Relaxed surfaces of CuGa3As2Se2 (P-4m2)

Miller indices refer to the conventional cell with roughly a = 4.1 Å, c = 11.3 Å. A slab's termination, or an adsorbate's site, needn't be the most stable one. Unless it was free, the lattice is the bulk crystal's, which may come from another functional.

A (114) slab (12 As, 6 Cu, 18 Ga and 12 Se atoms), relaxed in r2SCAN+rVV10:
48
Lattice="5.5625 0 0 0 15.7804 0 0 0 24.0573" pbc="T T F"
As 4.33 4.017 6.74
As 4.231 7.975 6.807
Se 4.034 11.839 6.752
Se 4.277 0.009 6.963
Ga 3.18 2.071 7.501
Ga 3.1 5.973 7.469
Ga 3.018 9.912 7.578
Cu 3.171 13.806 7.618
Cu 5.224 11.901 8.799
Ga 5.485 3.99 8.932
Ga 5.424 7.935 8.946
Se 1.304 13.719 9.033
Ga 5.56 15.751 9.027
As 1.35 1.999 9.057
As 1.314 5.978 9.08
Se 1.181 9.992 9.123
As 4.111 0.025 10.994
As 4.132 4.013 10.998
Se 4.103 7.976 11.049
Cu 2.666 9.893 11.008
Se 4.099 11.822 10.951
Ga 2.707 13.813 11.048
Ga 2.729 2.035 11.08
Ga 2.702 5.986 11.093
Ga 5.51 0.02 12.977
Ga 5.488 4.023 13.009
Cu 5.447 7.943 13.049
Se 1.322 9.859 13.009
Ga 5.483 11.85 12.964
As 1.33 2.03 13.064
Se 1.318 6.013 13.106
As 1.351 13.823 13.059
Se 3.963 7.844 14.935
As 4.131 0.056 15
Ga 2.779 2.085 15.03
Se 4.085 4.116 15.025
As 4.096 11.858 14.977
Ga 2.643 9.901 15.111
Ga 2.703 13.846 15.125
Cu 2.443 5.935 15.259
Cu 0.39 4.03 16.439
Ga 0.236 7.924 16.479
Ga 0.319 11.863 16.589
Ga 0.399 15.765 16.557
Se 1.496 2.047 17.095
Se 1.253 5.997 17.306
As 1.45 9.861 17.25
As 1.549 13.818 17.317

A (114) slab (18 As, 9 Cu, 27 Ga and 18 Se atoms), relaxed in r2SCAN+rVV10 with the first 24 atoms held:
72
Lattice="5.5625 0 0 0 15.7804 0 0 0 29.9749" pbc="T T F"
Ga 0 0.047 13.015
As 1.391 2.029 13.024
Ga 0 4.003 13.025
Se 1.391 5.992 13.042
Cu 0 7.938 13.015
Se 1.391 9.883 12.988
Ga 0 11.872 13.004
As 1.391 13.846 13.006
As 4.172 0.068 14.996
Ga 2.781 2.042 14.998
Se 4.172 4.032 15.015
Cu 2.781 5.977 14.987
Se 4.172 7.922 14.96
Ga 2.781 9.911 14.977
As 4.172 11.886 14.979
Ga 2.781 13.867 14.987
Se 1.391 5.961 16.933
Ga 0 7.951 16.95
Ga 0 0.081 16.97
Se 1.391 2.071 16.987
Cu 0 4.016 16.96
As 1.391 9.925 16.951
Ga 0 11.906 16.96
As 1.391 13.888 16.969
As 4.41 4.016 6.731
As 4.308 7.982 6.804
Se 4.121 11.841 6.754
Se 4.353 0.009 6.955
Ga 3.179 5.973 7.447
Ga 3.253 2.07 7.482
Ga 3.092 9.918 7.572
Cu 3.246 13.808 7.604
Cu 5.285 11.898 8.818
Ga 5.561 3.986 8.925
Ga 5.498 7.94 8.945
As 1.424 1.996 9.036
As 1.387 5.979 9.049
Se 1.374 13.718 9.007
Ga 0.067 15.75 9.027
Se 1.254 9.995 9.115
As 4.188 0.025 11
As 4.216 4.005 10.997
Ga 2.786 5.97 11.045
Se 4.173 7.973 11.049
Cu 2.745 9.898 10.988
Se 4.175 11.828 10.976
Ga 2.775 13.818 11.015
Ga 2.807 2.031 11.052
Se 4.173 3.981 18.926
Ga 2.786 5.984 18.93
Ga 2.807 9.923 18.923
Se 4.175 0.126 18.999
Cu 2.745 2.056 18.986
As 4.216 7.949 18.978
As 4.188 11.929 18.975
Ga 2.775 13.916 18.96
Se 1.254 1.959 20.859
As 1.387 5.975 20.926
As 1.424 9.957 20.939
Ga 0.067 11.984 20.948
Ga 5.498 4.014 21.03
Ga 5.561 7.967 21.049
Se 1.374 14.016 20.968
Cu 5.285 0.055 21.156
Ga 3.092 2.035 22.403
Cu 3.246 13.926 22.371
Ga 3.179 5.981 22.528
Ga 3.253 9.884 22.493
Se 4.353 11.944 23.02
Se 4.121 0.112 23.221
As 4.308 3.972 23.171
As 4.41 7.938 23.244
